Relaxed structures: Pm-3m TiRe(100) on Pm-3m FeCo(110)

6 cells of TiRe(100) on 5 of FeCo(110), with [012] along [1-1-2]; the film is strained by +2.1% and −3.8% in the plane and +1.4% along its normal. The learned potential PET-MAD placed the film on the substrate, for up to three pairs of terminations. DFT then relaxed up to 6 Å on each side of the interface, with the rest of the substrate held and the rest of the film rigid, and the same atoms of each slab alone.

The interface (30 Co, 30 Fe, 24 Re and 24 Ti atoms), relaxed in r2SCAN+rVV10:
108
Lattice="-5.6559 3.9993 0 -2.8279 -7.9986 0 0 0 36" pbc="T T F"
Fe -2.828 -5.999 6.571
Co -7.07 -3.999 6.571
Co -4.242 -3.999 6.571
Co -1.414 -3.999 6.571
Fe -5.656 -2 6.571
Fe -2.828 -2 6.571
Co -4.242 0 6.571
Co -1.414 0 6.571
Fe -5.656 2 6.571
Fe -2.828 2 6.571
Co -4.242 -5.999 8.571
Fe -5.656 -3.999 8.571
Fe -2.828 -3.999 8.571
Co -7.07 -2 8.571
Co -4.242 -2 8.571
Co -1.414 -2 8.571
Fe -5.656 0 8.571
Fe -2.828 0 8.571
Fe 0 0 8.571
Co -4.242 2 8.571
Fe -2.828 -5.999 10.571
Co -7.07 -3.999 10.571
Co -4.242 -3.999 10.571
Co -1.414 -3.999 10.571
Fe -5.656 -2 10.571
Fe -2.828 -2 10.571
Co -4.242 0 10.571
Co -1.414 0 10.571
Fe -5.656 2 10.571
Fe -2.828 2 10.571
Co -4.24 -6 12.544
Fe -8.474 -4.005 12.559
Fe -5.664 -3.996 12.557
Fe -2.827 -3.995 12.574
Co -7.063 -1.994 12.563
Co -4.245 -1.999 12.575
Co -1.41 -2.002 12.574
Fe -5.657 -0.002 12.582
Fe -2.829 -0.006 12.572
Co -4.25 1.991 12.564
Fe -5.642 -5.996 14.525
Fe -2.835 -5.998 14.534
Co -7.065 -4 14.546
Co -4.277 -3.984 14.525
Co -1.377 -0.017 14.523
Co -1.411 -3.984 14.581
Fe -5.672 -1.988 14.611
Fe -2.824 -1.999 14.598
Co -4.246 -0.014 14.573
Fe -5.647 1.986 14.614
Co -4.242 -6.009 16.42
Fe -2.944 -4.004 16.478
Co -7.175 -1.96 16.529
Fe -2.718 0.007 16.471
Co -4.139 1.962 16.506
Fe -8.396 -4.05 16.597
Fe -5.731 -3.954 16.63
Co -4.254 -2.005 16.608
Co -1.4 -1.997 16.654
Fe -5.651 -0.002 16.693
Re -4.431 -4.704 18.587
Re -1.89 -3.663 18.628
Re -3.685 -0.496 18.627
Re -1.178 0.608 18.582
Re -5.247 1.854 18.646
Re -5.972 -1.95 18.651
Ti -7.03 -4.056 20.015
Ti -4.1 -2.737 20.249
Ti -1.477 -1.386 20.228
Ti -2.718 -5.491 20.295
Ti -2.867 1.37 20.291
Ti -5.614 -0.053 20.403
Re -3.517 -7.405 21.761
Re -4.897 -4.715 21.767
Re -2.082 -3.415 21.811
Re -6.3 -2.116 21.768
Re -3.496 -0.706 21.812
Re -4.936 2.001 21.769
Ti -7.034 -4.059 23.339
Ti -2.789 -5.413 23.358
Ti -4.201 -2.736 23.357
Ti -1.383 -1.385 23.354
Ti -5.62 -0.059 23.382
Ti -2.795 1.292 23.358
Re -3.5 -7.392 24.919
Re -4.914 -4.725 24.919
Re -2.086 -3.392 24.919
Re -6.328 -2.059 24.919
Re -3.5 -0.726 24.919
Re -4.914 1.94 24.919
Ti -2.793 -5.388 26.464
Ti -7.035 -4.055 26.464
Ti -4.207 -2.722 26.464
Ti -1.379 -1.389 26.464
Ti -5.621 -0.056 26.464
Ti -2.793 1.277 26.464
Re -3.502 -7.391 28.102
Re -4.916 -4.724 28.102
Re -2.088 -3.391 28.102
Re -6.33 -2.058 28.102
Re -3.502 -0.725 28.102
Re -4.916 1.941 28.102
Ti -2.796 -5.389 29.496
Ti -7.038 -4.056 29.496
Ti -4.21 -2.723 29.496
Ti -1.382 -1.39 29.496
Ti -5.624 -0.057 29.496
Ti -2.796 1.277 29.496

The strained slab of Pm-3m TiRe(100) alone (24 Re and 24 Ti atoms), relaxed in r2SCAN+rVV10:
48
Lattice="-5.6559 3.9993 0 -2.8279 -7.9986 0 0 0 24" pbc="T T F"
Re -4.439 -4.692 6.602
Re -1.987 -3.635 6.645
Re -6.068 -1.645 6.605
Re -3.644 -0.426 6.645
Re -1.192 0.636 6.602
Re -5.216 1.582 6.606
Ti -7.058 -4.03 7.964
Ti -4.178 -2.682 8.141
Ti -1.451 -1.379 8.14
Ti -2.762 -5.448 8.226
Ti -2.868 1.388 8.226
Ti -5.643 -0.031 8.397
Re -3.542 -7.395 9.674
Re -4.916 -4.663 9.674
Re -2.127 -3.377 9.726
Re -6.331 -2.091 9.703
Re -3.503 -0.684 9.727
Re -4.955 2.03 9.703
Ti -2.814 -5.384 11.279
Ti -7.058 -4.03 11.259
Ti -4.227 -2.7 11.283
Ti -1.404 -1.36 11.282
Ti -5.644 -0.031 11.314
Ti -2.818 1.324 11.279
Re -3.523 -7.362 12.836
Re -4.937 -4.696 12.836
Re -2.109 -3.363 12.836
Re -6.351 -2.03 12.836
Re -3.523 -0.697 12.836
Re -4.937 1.97 12.836
Ti -2.816 -5.359 14.38
Ti -7.058 -4.026 14.38
Ti -4.23 -2.692 14.38
Ti -1.402 -1.359 14.38
Ti -5.644 -0.026 14.38
Ti -2.816 1.307 14.38
Re -3.525 -7.361 16.019
Re -4.939 -4.695 16.019
Re -2.111 -3.362 16.019
Re -6.353 -2.029 16.019
Re -3.525 -0.696 16.019
Re -4.939 1.971 16.019
Ti -2.819 -5.359 17.413
Ti -7.061 -4.026 17.413
Ti -4.233 -2.693 17.413
Ti -1.405 -1.36 17.413
Ti -5.647 -0.027 17.413
Ti -2.819 1.306 17.413
